Relaxed structures: CaPt6B2

One point defect at a time was put into CaPt6B2: B vacancy; Ca interstitial; C interstitial. The perfect cell has 27 atoms. Its lattice was held, and the atoms relaxed.

CaPt6B2 (P-31m), relaxed in r2SCAN:
{"group": "P-31m", "cell": {"a": 5.561, "c": 5.486}, "sites": [["B", "2d", "1/3", "2/3", 0.5], ["Ca", "1a", 0, 0, 0], ["Pt", "6k", 0, 0.4996, 0.2444]]}

CaPt6B2 (P-31m), relaxed in PBEsol:
{"group": "P-31m", "cell": {"a": 5.531, "c": 5.462}, "sites": [["B", "2d", "1/3", "2/3", 0.5], ["Ca", "1a", 0, 0, 0], ["Pt", "6k", 0, 0.4996, 0.2436]]}

A neutral B vacancy in CaPt6B2 (P-31m), 27-atom cell, relaxed in r2SCAN:
{"group": "R32", "cell": {"a": 9.632, "c": 16.459}, "sites": [["B", "6c", 0, 0, 0.3333], ["B", "9d", 0, 0.3221, 0], ["Ca", "9e", 0, 0.6663, 0.5], ["Pt", "18f", 0.0001, 0.1601, 0.9147], ["Pt", "18f", 0.0028, 0.1697, 0.5815], ["Pt", "18f", 0.0031, 0.1694, 0.7514]]}

A neutral B vacancy in CaPt6B2 (P-31m), 27-atom cell, relaxed in PBEsol:
{"group": "R32", "cell": {"a": 9.579, "c": 16.386}, "sites": [["B", "6c", 0, 0, 0.3331], ["B", "9d", 0, 0.3227, 0], ["Ca", "9e", 0, 0.6661, 0.5], ["Pt", "18f", 0, 0.16, 0.0852], ["Pt", "18f", 0.0027, 0.1695, 0.5813], ["Pt", "18f", 0.0028, 0.1693, 0.7519]]}

A neutral Ca interstitial in CaPt6B2 (P-31m), 27-atom cell, relaxed in r2SCAN:
{"group": "R-3m", "cell": {"a": 9.632, "c": 16.459}, "sites": [["B", "18g", 0, 0.3331, 0.5], ["Ca", "3a", 0, 0, 0], ["Ca", "3b", 0, 0, 0.5], ["Ca", "6c", 0, 0, 0.3018], ["Pt", "18h", 0.0018, 0.5009, 0.2531], ["Pt", "18h", 0.0038, 0.5019, 0.5844], ["Pt", "18h", 0.0052, 0.5026, 0.081]]}

A neutral Ca interstitial in CaPt6B2 (P-31m), 27-atom cell, relaxed in PBEsol:
{"group": "R-3m", "cell": {"a": 9.579, "c": 16.386}, "sites": [["B", "18g", 0, 0.3331, 0.5], ["Ca", "3a", 0, 0, 0], ["Ca", "3b", 0, 0, 0.5], ["Ca", "6c", 0, 0, 0.3025], ["Pt", "18h", 0.0018, 0.5009, 0.2533], ["Pt", "18h", 0.0037, 0.5018, 0.5847], ["Pt", "18h", 0.0051, 0.5025, 0.0808]]}

A neutral C interstitial in CaPt6B2 (P-31m), 27-atom cell, relaxed in r2SCAN:
{"group": "R32", "cell": {"a": 9.632, "c": 16.459}, "sites": [["B", "3a", 0, 0, 0], ["B", "6c", 0, 0, 0.3269], ["B", "9d", 0, 0.6743, 0], ["C", "3b", 0, 0, 0.5], ["Ca", "9e", 0, 0.3376, 0.5], ["Pt", "18f", 0.0007, 0.8311, 0.2486], ["Pt", "18f", 0.0019, 0.8334, 0.5828], ["Pt", "18f", 0.0027, 0.8364, 0.0859]]}

A neutral C interstitial in CaPt6B2 (P-31m), 27-atom cell, relaxed in PBEsol:
{"group": "R32", "cell": {"a": 9.579, "c": 16.386}, "sites": [["B", "3a", 0, 0, 0], ["B", "6c", 0, 0, 0.3276], ["B", "9d", 0, 0.6746, 0], ["C", "3b", 0, 0, 0.5], ["Ca", "9e", 0, 0.3373, 0.5], ["Pt", "18f", 0.0004, 0.8311, 0.2485], ["Pt", "18f", 0.0017, 0.833, 0.5825], ["Pt", "18f", 0.0023, 0.8363, 0.0862]]}
